Relaxed structures from a DFT study of Mo(PhEt)2 adsorbed on Mo(110) precovered with 9.1 O per nm²

They can include metastable forms and reference structures, such as a clean host or a free molecule. Learned potentials proposed many of the starting structures, and made any amorphous part.

A slab (C16H20Mo101O16), relaxed in rev-vdW-DF2 with the first 50 atoms held:
153
Lattice="13.6343 0 0 -4.5448 12.8545 0 0 0 27.5" pbc="T T F"
Mo 0 0 6
Mo 2.727 0 6
Mo 5.454 0 6
Mo 8.181 0 6
Mo 10.907 0 6
Mo -0.909 2.571 6
Mo 1.818 2.571 6
Mo 4.545 2.571 6
Mo 7.272 2.571 6
Mo 9.998 2.571 6
Mo -1.818 5.142 6
Mo 0.909 5.142 6
Mo 3.636 5.142 6
Mo 6.363 5.142 6
Mo 9.089 5.142 6
Mo -2.727 7.713 6
Mo 0 7.713 6
Mo 2.727 7.713 6
Mo 5.454 7.713 6
Mo 8.181 7.713 6
Mo -3.636 10.284 6
Mo -0.909 10.284 6
Mo 1.818 10.284 6
Mo 4.545 10.284 6
Mo 7.272 10.284 6
Mo 0.909 1.286 8.226
Mo 3.636 1.286 8.226
Mo 6.363 1.286 8.226
Mo 9.089 1.286 8.226
Mo 11.816 1.286 8.226
Mo 0 3.856 8.226
Mo 2.727 3.856 8.226
Mo 5.454 3.856 8.226
Mo 8.181 3.856 8.226
Mo 10.907 3.856 8.226
Mo -0.909 6.427 8.226
Mo 1.818 6.427 8.226
Mo 4.545 6.427 8.226
Mo 7.272 6.427 8.226
Mo 9.999 6.427 8.226
Mo -1.818 8.998 8.226
Mo 0.909 8.998 8.226
Mo 3.636 8.998 8.226
Mo 6.363 8.998 8.226
Mo 9.089 8.998 8.226
Mo -2.727 11.569 8.226
Mo 0 11.569 8.226
Mo 2.727 11.569 8.226
Mo 5.454 11.569 8.226
Mo 8.181 11.569 8.226
Mo 5.446 0.002 10.424
Mo 10.876 0.006 10.44
Mo -0.939 10.304 10.425
Mo 1.776 10.307 10.447
Mo 4.496 10.283 10.42
Mo 3.61 12.846 10.44
Mo 2.713 0.021 10.453
Mo 13.597 0.034 10.476
Mo -0.903 2.594 10.469
Mo 1.821 2.579 10.465
Mo 4.544 2.571 10.451
Mo 7.292 2.569 10.455
Mo 10.004 2.558 10.457
Mo 0.923 5.146 10.468
Mo 3.627 5.144 10.466
Mo 6.338 5.149 10.461
Mo 9.079 5.144 10.466
Mo -1.807 5.15 10.454
Mo 0 7.727 10.456
Mo 2.709 7.727 10.473
Mo 5.424 7.722 10.472
Mo 8.142 7.742 10.486
Mo 10.887 7.728 10.476
Mo 7.226 10.31 10.481
Mo 9.954 10.33 10.496
Mo 3.692 1.258 12.61
Mo 6.377 1.27 12.616
Mo 9.145 1.314 12.64
Mo 5.524 3.905 12.638
Mo 8.216 3.888 12.601
Mo 0.71 9.003 12.613
Mo 3.478 9.054 12.632
Mo -2.824 11.534 12.641
Mo 2.675 11.581 12.634
Mo 5.248 11.576 12.608
Mo 0.923 1.295 12.731
Mo 11.87 1.481 12.68
Mo -0.02 3.94 12.715
Mo 2.762 3.875 12.714
Mo 10.897 4.032 12.725
Mo 1.74 6.435 12.729
Mo -0.963 6.465 12.71
Mo 4.475 6.484 12.714
Mo 7.252 6.49 12.715
Mo 9.951 6.536 12.661
Mo -1.932 9.008 12.657
Mo 6.181 9.07 12.706
Mo 8.92 9.101 12.731
Mo -0.049 11.552 12.651
Mo 7.978 11.694 12.74
O 10.775 0.09 13.744
O 2.401 2.168 13.849
O 9.536 2.923 13.841
O -0.415 2.261 13.915
O 1.44 4.797 13.927
O 4.225 4.758 13.886
O 6.961 4.762 13.865
O -1.374 4.852 13.945
O -2.295 7.41 13.878
O 5.88 7.44 13.883
O 8.663 7.401 13.9
O 0.434 7.47 13.894
O 3.147 7.486 13.865
O -3.192 9.942 13.882
O 7.567 10.048 13.889
O -4.081 12.496 13.874
C 4.985 1.329 14.726
C 4.124 0.112 14.805
C 6.439 1.175 14.946
H 4.542 2.297 14.966
H 2.65 9.677 14.969
H 3.07 0.239 15.055
C 0.182 11.657 15.097
H 7.048 2.055 15.171
C 2.449 12.697 15.175
C 1.611 11.526 15.338
H -0.486 10.85 15.403
H 3.511 12.624 15.424
C 2.223 10.231 15.831
H 0.488 8.895 15.918
H 2.488 2.641 16.252
H 3.092 10.491 16.459
C 1.282 9.286 16.571
Mo 5.383 0.293 16.716
H 2.324 4.319 16.762
H 4.702 3.783 16.943
H 1.848 8.413 16.923
C 2.595 3.315 17.115
H 0.816 9.777 17.437
C 4.016 3.319 17.673
H 1.857 3.018 17.875
H 2.696 0.876 18.066
C 4.584 1.974 18.076
H 6.633 2.709 18.126
C 3.768 0.814 18.253
C 5.988 1.842 18.288
C 6.569 0.595 18.64
H 4.059 3.972 18.565
C -0.209 12.424 18.639
H 7.649 0.513 18.763
H -0.852 11.549 18.753
C 1.193 12.304 18.814
H 1.636 11.342 19.073

A slab (C16H20Mo101O16, net moment 0.7 μB), relaxed in rev-vdW-DF2 with the first 50 atoms held:
153
Lattice="13.6343 0 0 -4.5448 12.8545 0 0 0 27.5" pbc="T T F"
Mo 0 0 6
Mo 2.727 0 6
Mo 5.454 0 6
Mo 8.181 0 6
Mo 10.907 0 6
Mo -0.909 2.571 6
Mo 1.818 2.571 6
Mo 4.545 2.571 6
Mo 7.272 2.571 6
Mo 9.998 2.571 6
Mo -1.818 5.142 6
Mo 0.909 5.142 6
Mo 3.636 5.142 6
Mo 6.363 5.142 6
Mo 9.089 5.142 6
Mo -2.727 7.713 6
Mo 0 7.713 6
Mo 2.727 7.713 6
Mo 5.454 7.713 6
Mo 8.181 7.713 6
Mo -3.636 10.284 6
Mo -0.909 10.284 6
Mo 1.818 10.284 6
Mo 4.545 10.284 6
Mo 7.272 10.284 6
Mo 0.909 1.286 8.226
Mo 3.636 1.286 8.226
Mo 6.363 1.286 8.226
Mo 9.089 1.286 8.226
Mo 11.816 1.286 8.226
Mo 0 3.856 8.226
Mo 2.727 3.856 8.226
Mo 5.454 3.856 8.226
Mo 8.181 3.856 8.226
Mo 10.907 3.856 8.226
Mo -0.909 6.427 8.226
Mo 1.818 6.427 8.226
Mo 4.545 6.427 8.226
Mo 7.272 6.427 8.226
Mo 9.999 6.427 8.226
Mo -1.818 8.998 8.226
Mo 0.909 8.998 8.226
Mo 3.636 8.998 8.226
Mo 6.363 8.998 8.226
Mo 9.089 8.998 8.226
Mo -2.727 11.569 8.226
Mo 0 11.569 8.226
Mo 2.727 11.569 8.226
Mo 5.454 11.569 8.226
Mo 8.181 11.569 8.226
Mo 8.169 0.011 10.448
Mo 1.823 2.568 10.421
Mo 7.261 2.57 10.439
Mo 0.89 5.156 10.449
Mo -2.707 7.712 10.445
Mo -0.908 10.263 10.404
Mo 1.814 10.254 10.432
Mo 9.976 10.307 10.419
Mo -1.81 12.834 10.425
Mo -0.005 0.019 10.471
Mo 10.897 0.019 10.488
Mo 4.543 2.544 10.485
Mo -0.892 2.584 10.478
Mo 10.003 2.595 10.461
Mo -1.794 5.143 10.46
Mo 3.624 5.132 10.508
Mo 6.357 5.155 10.484
Mo 9.088 5.162 10.489
Mo -0.011 7.717 10.452
Mo 2.704 7.708 10.485
Mo 5.439 7.721 10.467
Mo 8.197 7.735 10.463
Mo 4.532 10.28 10.471
Mo 7.24 10.314 10.494
Mo 0.905 12.827 10.486
Mo -1.879 9.02 12.542
Mo 0.963 1.214 12.639
Mo 1.809 6.43 12.645
Mo 6.301 9.056 12.646
Mo -2.659 11.512 12.55
Mo 2.712 11.495 12.579
Mo 0 11.601 12.637
Mo 3.642 1.334 12.666
Mo 6.47 1.304 12.695
Mo 11.77 1.281 12.711
Mo 9.088 1.474 12.675
Mo 5.529 3.745 12.697
Mo 0.035 3.78 12.66
Mo 2.685 3.881 12.676
Mo 8.158 3.905 12.653
Mo 10.887 3.875 12.709
Mo 4.57 6.416 12.667
Mo 9.963 6.424 12.653
Mo 0.837 9.047 12.656
Mo 9.084 8.956 12.656
Mo 8.182 11.543 12.729
Mo 5.399 11.741 12.72
Mo -0.947 6.381 12.781
Mo 7.188 6.555 12.766
Mo 3.578 9.008 12.807
O 8.083 0.034 13.763
O 5.041 0.334 13.823
O 3.137 5.522 13.829
O -0.603 8.096 13.814
O -3.902 12.387 13.838
O -0.32 2.143 13.856
O 10.473 2.243 13.937
O 4.052 2.938 13.865
O -1.272 4.75 13.893
O 9.484 4.808 13.857
O 5.939 5.412 13.857
O 8.641 7.359 13.882
O 2.162 8.069 13.86
O 7.775 9.869 13.868
O 4.977 10.012 13.857
O 6.862 12.492 13.938
H -3.445 10.388 15.212
H 13.048 0.554 15.612
H -1.565 12.06 15.589
H 1.762 1.333 15.72
H -0.663 10.552 15.681
H 0.326 3.381 16.087
H 2.066 3.781 16.108
H 8.292 9.21 16.299
C -3.411 10.203 16.289
C -1.143 11.332 16.305
H 0.646 12.519 16.518
C 1.268 3.236 16.636
C 13.059 0.452 16.696
C 1.617 1.744 16.733
H 6.646 12.203 16.737
C 9.137 9.533 16.91
C -2.289 10.673 17.037
C -0.082 12.009 17.165
H 2.571 1.618 17.271
C 7.455 12.618 17.341
C 0.532 0.966 17.43
H 1.155 3.681 17.636
H 0.467 11.282 17.782
H -0.522 12.764 17.834
Mo 9.402 11.572 17.907
C 9.142 9.346 18.319
C -2.299 10.476 18.448
C 0.548 0.78 18.847
H 8.297 8.865 18.812
C 7.482 12.441 18.754
C -3.391 9.821 19.087
H -1.476 10.855 19.054
H 6.683 11.892 19.255
H 1.399 1.147 19.426
C 13.117 0.106 19.508
H -3.39 9.703 20.171
H 8.611 12.809 20.587

A slab (C16H20Mo101O16), relaxed in rev-vdW-DF2 with the first 50 atoms held:
153
Lattice="13.6343 0 0 -4.5448 12.8545 0 0 0 27.5" pbc="T T F"
Mo 0 0 6
Mo 2.727 0 6
Mo 5.454 0 6
Mo 8.181 0 6
Mo 10.907 0 6
Mo -0.909 2.571 6
Mo 1.818 2.571 6
Mo 4.545 2.571 6
Mo 7.272 2.571 6
Mo 9.998 2.571 6
Mo -1.818 5.142 6
Mo 0.909 5.142 6
Mo 3.636 5.142 6
Mo 6.363 5.142 6
Mo 9.089 5.142 6
Mo -2.727 7.713 6
Mo 0 7.713 6
Mo 2.727 7.713 6
Mo 5.454 7.713 6
Mo 8.181 7.713 6
Mo -3.636 10.284 6
Mo -0.909 10.284 6
Mo 1.818 10.284 6
Mo 4.545 10.284 6
Mo 7.272 10.284 6
Mo 0.909 1.286 8.226
Mo 3.636 1.286 8.226
Mo 6.363 1.286 8.226
Mo 9.089 1.286 8.226
Mo 11.816 1.286 8.226
Mo 0 3.856 8.226
Mo 2.727 3.856 8.226
Mo 5.454 3.856 8.226
Mo 8.181 3.856 8.226
Mo 10.907 3.856 8.226
Mo -0.909 6.427 8.226
Mo 1.818 6.427 8.226
Mo 4.545 6.427 8.226
Mo 7.272 6.427 8.226
Mo 9.999 6.427 8.226
Mo -1.818 8.998 8.226
Mo 0.909 8.998 8.226
Mo 3.636 8.998 8.226
Mo 6.363 8.998 8.226
Mo 9.089 8.998 8.226
Mo -2.727 11.569 8.226
Mo 0 11.569 8.226
Mo 2.727 11.569 8.226
Mo 5.454 11.569 8.226
Mo 8.181 11.569 8.226
Mo 2.706 0.024 10.447
Mo 5.443 0.006 10.42
Mo 10.87 0.024 10.423
Mo 10.004 2.558 10.444
Mo -0.943 10.311 10.424
Mo 1.775 10.301 10.444
Mo 3.62 12.841 10.449
Mo 13.574 0.038 10.488
Mo -0.904 2.607 10.469
Mo 1.819 2.58 10.468
Mo 4.547 2.57 10.451
Mo 7.299 2.555 10.464
Mo 0.923 5.149 10.465
Mo 3.63 5.146 10.468
Mo 6.349 5.142 10.463
Mo 9.08 5.134 10.472
Mo -1.808 5.165 10.453
Mo -0.003 7.734 10.457
Mo 2.71 7.723 10.473
Mo 5.427 7.723 10.497
Mo 8.153 7.739 10.474
Mo 10.886 7.738 10.471
Mo 4.506 10.277 10.452
Mo 7.214 10.315 10.467
Mo 9.943 10.327 10.494
Mo 9.161 1.212 12.628
Mo 3.678 1.257 12.615
Mo 6.36 1.261 12.634
Mo 8.251 3.828 12.623
Mo 5.537 3.879 12.633
Mo -1.954 9.038 12.648
Mo 0.724 9.014 12.615
Mo -2.845 11.553 12.641
Mo -0.087 11.554 12.646
Mo 2.594 11.606 12.582
Mo 0.915 1.332 12.736
Mo 11.856 1.578 12.667
Mo 2.762 3.88 12.713
Mo -0.001 3.974 12.724
Mo 10.931 4.099 12.723
Mo 4.466 6.449 12.724
Mo 7.276 6.45 12.715
Mo -0.955 6.51 12.705
Mo 1.755 6.457 12.734
Mo 9.96 6.55 12.652
Mo 3.434 9.028 12.697
Mo 6.242 8.991 12.685
Mo 8.854 9.13 12.744
Mo 5.274 11.469 12.673
Mo 7.955 11.719 12.666
O 10.884 0.045 13.696
O 9.639 2.847 13.783
O -4.157 12.5 13.834
O 2.401 2.178 13.863
O -0.399 2.306 13.924
O 4.248 4.736 13.887
O 6.991 4.724 13.853
O 1.453 4.811 13.93
O -2.303 7.449 13.867
O 3.156 7.41 13.914
O 5.919 7.381 13.876
O 8.656 7.439 13.89
O 0.442 7.487 13.902
O 4.861 9.933 13.901
O -3.265 9.967 13.865
O -1.346 4.898 13.954
C 4.972 1.29 14.734
C 4.067 0.102 14.786
H 2.303 9.507 14.874
H 3.017 0.267 15.03
C 6.414 1.072 14.979
H 4.559 2.268 14.99
C 0.07 11.621 15.08
H 7.052 1.925 15.225
C 2.366 12.571 15.214
C 1.486 11.431 15.34
H -0.634 10.84 15.372
H 3.423 12.451 15.466
C 2.027 10.091 15.779
H 0.186 8.929 16.039
H 2.981 10.257 16.306
H -2.627 11.722 16.495
C 1.087 9.213 16.602
Mo 5.274 0.207 16.723
H 1.6 8.274 16.851
H 1.903 1.403 16.993
H -4.189 12.364 17.009
C -3.158 12.183 17.341
H 0.782 9.708 17.534
H 3.829 2.692 17.724
C 2.034 0.641 17.782
C 3.503 0.574 18.132
C 4.296 1.766 18.068
H -3.195 11.445 18.156
H 6.263 2.675 18.291
C 5.681 1.756 18.379
C -0.399 12.228 18.547
H -0.967 11.298 18.591
C 6.318 0.539 18.733
H 1.494 1.035 18.663
C 0.995 12.203 18.825
H 7.389 0.516 18.937
H 1.476 11.262 19.094

A slab (C16H20Mo101O16), relaxed in rev-vdW-DF2 with the first 50 atoms held:
153
Lattice="13.6343 0 0 -4.5448 12.8545 0 0 0 27.5" pbc="T T F"
Mo 0 0 6
Mo 2.727 0 6
Mo 5.454 0 6
Mo 8.181 0 6
Mo 10.907 0 6
Mo -0.909 2.571 6
Mo 1.818 2.571 6
Mo 4.545 2.571 6
Mo 7.272 2.571 6
Mo 9.998 2.571 6
Mo -1.818 5.142 6
Mo 0.909 5.142 6
Mo 3.636 5.142 6
Mo 6.363 5.142 6
Mo 9.089 5.142 6
Mo -2.727 7.713 6
Mo 0 7.713 6
Mo 2.727 7.713 6
Mo 5.454 7.713 6
Mo 8.181 7.713 6
Mo -3.636 10.284 6
Mo -0.909 10.284 6
Mo 1.818 10.284 6
Mo 4.545 10.284 6
Mo 7.272 10.284 6
Mo 0.909 1.286 8.226
Mo 3.636 1.286 8.226
Mo 6.363 1.286 8.226
Mo 9.089 1.286 8.226
Mo 11.816 1.286 8.226
Mo 0 3.856 8.226
Mo 2.727 3.856 8.226
Mo 5.454 3.856 8.226
Mo 8.181 3.856 8.226
Mo 10.907 3.856 8.226
Mo -0.909 6.427 8.226
Mo 1.818 6.427 8.226
Mo 4.545 6.427 8.226
Mo 7.272 6.427 8.226
Mo 9.999 6.427 8.226
Mo -1.818 8.998 8.226
Mo 0.909 8.998 8.226
Mo 3.636 8.998 8.226
Mo 6.363 8.998 8.226
Mo 9.089 8.998 8.226
Mo -2.727 11.569 8.226
Mo 0 11.569 8.226
Mo 2.727 11.569 8.226
Mo 5.454 11.569 8.226
Mo 8.181 11.569 8.226
Mo 2.707 0.024 10.448
Mo 5.443 0.004 10.419
Mo 10.871 0.024 10.422
Mo 4.546 2.57 10.45
Mo 10.005 2.558 10.444
Mo -0.942 10.311 10.427
Mo 1.774 10.301 10.445
Mo 3.621 12.841 10.448
Mo 13.575 0.037 10.487
Mo -0.904 2.607 10.469
Mo 1.819 2.58 10.466
Mo 7.299 2.557 10.461
Mo 0.923 5.149 10.465
Mo 3.63 5.147 10.468
Mo 6.348 5.143 10.462
Mo 9.08 5.135 10.472
Mo -1.808 5.165 10.454
Mo -0.004 7.734 10.459
Mo 2.709 7.723 10.473
Mo 5.426 7.723 10.498
Mo 8.152 7.739 10.474
Mo 10.886 7.738 10.471
Mo 4.505 10.277 10.452
Mo 7.214 10.315 10.467
Mo 9.944 10.327 10.495
Mo 9.164 1.215 12.623
Mo 3.68 1.257 12.612
Mo 6.36 1.262 12.627
Mo 8.248 3.831 12.618
Mo 5.536 3.881 12.632
Mo -1.954 9.036 12.65
Mo 0.723 9.014 12.619
Mo -2.842 11.551 12.643
Mo 2.594 11.607 12.582
Mo 0.917 1.33 12.733
Mo 11.861 1.577 12.668
Mo 2.762 3.883 12.711
Mo 0 3.975 12.723
Mo 10.93 4.096 12.726
Mo 4.465 6.45 12.726
Mo 7.275 6.449 12.716
Mo -0.955 6.509 12.707
Mo 1.754 6.459 12.736
Mo 9.959 6.548 12.652
Mo 3.433 9.028 12.698
Mo 6.24 8.99 12.686
Mo 8.853 9.128 12.742
Mo 5.275 11.47 12.672
Mo -0.088 11.555 12.657
Mo 7.955 11.717 12.664
O 10.876 0.052 13.692
O 9.63 2.851 13.785
O -4.158 12.499 13.83
O 2.404 2.179 13.855
O -0.396 2.306 13.922
O 4.247 4.733 13.892
O 6.989 4.723 13.855
O 1.454 4.811 13.933
O -2.305 7.447 13.868
O 3.155 7.41 13.917
O 5.918 7.381 13.878
O 8.655 7.437 13.89
O 0.442 7.487 13.905
O 4.86 9.934 13.901
O -3.269 9.965 13.863
O -1.347 4.896 13.955
C 4.984 1.308 14.739
C 4.078 0.126 14.818
H 2.321 9.526 14.899
C 6.432 1.091 14.955
H 4.579 2.292 14.983
H 3.029 0.294 15.063
C 0.077 11.649 15.111
H 7.079 1.943 15.181
C 2.385 12.587 15.177
C 1.497 11.455 15.348
H -0.626 10.873 15.417
H 3.445 12.465 15.414
C 2.042 10.119 15.797
H 0.215 8.939 16.06
H 2.454 2.593 16.262
H 2.995 10.294 16.322
C 1.103 9.251 16.629
Mo 5.354 0.258 16.727
H 2.271 4.268 16.773
H 4.657 3.757 16.941
H 1.625 8.327 16.914
C 2.555 3.267 17.125
H 0.775 9.768 17.543
C 3.98 3.287 17.677
H 1.824 2.963 17.889
H 2.682 0.84 18.113
C 4.563 1.95 18.082
H 6.606 2.701 18.093
C 3.758 0.786 18.284
C 5.971 1.83 18.273
C 6.566 0.592 18.63
H 4.02 3.945 18.565
H 7.649 0.518 18.738
C -0.205 12.405 18.676
H -0.839 11.528 18.811
C 1.201 12.298 18.832
H 1.654 11.342 19.094

A slab (C16H20Mo101O16, net moment 0.7 μB), relaxed in rev-vdW-DF2 with the first 50 atoms held:
153
Lattice="13.6343 0 0 -4.5448 12.8545 0 0 0 27.5" pbc="T T F"
Mo 0 0 6
Mo 2.727 0 6
Mo 5.454 0 6
Mo 8.181 0 6
Mo 10.907 0 6
Mo -0.909 2.571 6
Mo 1.818 2.571 6
Mo 4.545 2.571 6
Mo 7.272 2.571 6
Mo 9.998 2.571 6
Mo -1.818 5.142 6
Mo 0.909 5.142 6
Mo 3.636 5.142 6
Mo 6.363 5.142 6
Mo 9.089 5.142 6
Mo -2.727 7.713 6
Mo 0 7.713 6
Mo 2.727 7.713 6
Mo 5.454 7.713 6
Mo 8.181 7.713 6
Mo -3.636 10.284 6
Mo -0.909 10.284 6
Mo 1.818 10.284 6
Mo 4.545 10.284 6
Mo 7.272 10.284 6
Mo 0.909 1.286 8.226
Mo 3.636 1.286 8.226
Mo 6.363 1.286 8.226
Mo 9.089 1.286 8.226
Mo 11.816 1.286 8.226
Mo 0 3.856 8.226
Mo 2.727 3.856 8.226
Mo 5.454 3.856 8.226
Mo 8.181 3.856 8.226
Mo 10.907 3.856 8.226
Mo -0.909 6.427 8.226
Mo 1.818 6.427 8.226
Mo 4.545 6.427 8.226
Mo 7.272 6.427 8.226
Mo 9.999 6.427 8.226
Mo -1.818 8.998 8.226
Mo 0.909 8.998 8.226
Mo 3.636 8.998 8.226
Mo 6.363 8.998 8.226
Mo 9.089 8.998 8.226
Mo -2.727 11.569 8.226
Mo 0 11.569 8.226
Mo 2.727 11.569 8.226
Mo 5.454 11.569 8.226
Mo 8.181 11.569 8.226
Mo 8.169 0.01 10.449
Mo 1.823 2.569 10.422
Mo 7.261 2.569 10.438
Mo 0.89 5.156 10.448
Mo -2.708 7.712 10.443
Mo -0.012 7.717 10.45
Mo -0.909 10.264 10.405
Mo 1.815 10.255 10.43
Mo 9.977 10.308 10.421
Mo -1.811 12.833 10.429
Mo -0.003 0.018 10.473
Mo 10.899 0.019 10.493
Mo 4.543 2.545 10.484
Mo -0.893 2.582 10.481
Mo 10.004 2.592 10.462
Mo -1.794 5.141 10.46
Mo 3.625 5.132 10.507
Mo 6.359 5.156 10.484
Mo 9.088 5.161 10.488
Mo 2.703 7.708 10.483
Mo 5.439 7.719 10.464
Mo 8.198 7.736 10.464
Mo 4.532 10.279 10.47
Mo 7.24 10.314 10.492
Mo 0.905 12.827 10.484
Mo -1.875 9.015 12.535
Mo 0.96 1.221 12.644
Mo 8.158 3.901 12.649
Mo 1.81 6.431 12.643
Mo 9.961 6.421 12.649
Mo 6.298 9.049 12.644
Mo -2.662 11.512 12.563
Mo 2.713 11.497 12.582
Mo 0.008 11.603 12.63
Mo 3.645 1.337 12.662
Mo 6.468 1.303 12.695
Mo 11.774 1.284 12.722
Mo 9.088 1.47 12.679
Mo 5.531 3.749 12.697
Mo 0.035 3.786 12.666
Mo 2.685 3.883 12.677
Mo 10.889 3.876 12.711
Mo 4.569 6.416 12.665
Mo 0.841 9.047 12.655
Mo 9.081 8.955 12.653
Mo 8.185 11.54 12.735
Mo 5.4 11.736 12.72
Mo -0.949 6.378 12.769
Mo 7.186 6.551 12.768
Mo 3.577 9.007 12.802
O 8.054 0.053 13.766
O 5.036 0.335 13.825
O 3.137 5.525 13.829
O -0.593 8.085 13.815
O -3.928 12.399 13.816
O -0.314 2.152 13.863
O 10.468 2.245 13.938
O 4.057 2.944 13.863
O -1.276 4.755 13.897
O 9.483 4.807 13.857
O 5.935 5.416 13.86
O 8.644 7.358 13.883
O 2.163 8.07 13.864
O 7.764 9.866 13.856
O 4.974 10.008 13.855
O 6.857 12.489 13.93
H 2.368 1.342 15.342
H -1.507 9.334 15.423
H -0.769 11.736 15.642
C -2.212 10.093 15.765
C -1.792 11.45 15.904
H 9.778 8.679 16.055
C 10.103 9.716 16.151
C 2.321 1.031 16.408
H 0.668 9.821 16.364
C -2.679 12.45 16.407
H 1.784 8.468 16.596
H 0.442 2.094 16.707
C 9.223 10.697 16.671
H 3.365 1.08 16.758
C -3.983 12.046 16.806
H 8.212 10.415 16.968
H 1.892 3.024 17.117
C 1.185 9.22 17.127
C 1.442 2.023 17.16
H 8.957 12.785 17.205
H -0.383 7.78 17.511
H 1.881 9.88 17.664
Mo -2.476 10.703 17.928
C 0.194 8.537 18.069
H 1.329 1.745 18.22
H 0.413 11.263 18.685
H 0.755 7.978 18.84
C -0.788 9.442 18.781
H -2.287 7.873 19.005
C -0.512 10.817 19.051
C -2.041 8.912 19.229
C -1.459 11.641 19.727
C -2.982 9.723 19.926
H -1.241 12.698 19.881
H 9.694 9.302 20.23
C -2.698 11.094 20.168
H -3.433 11.729 20.661
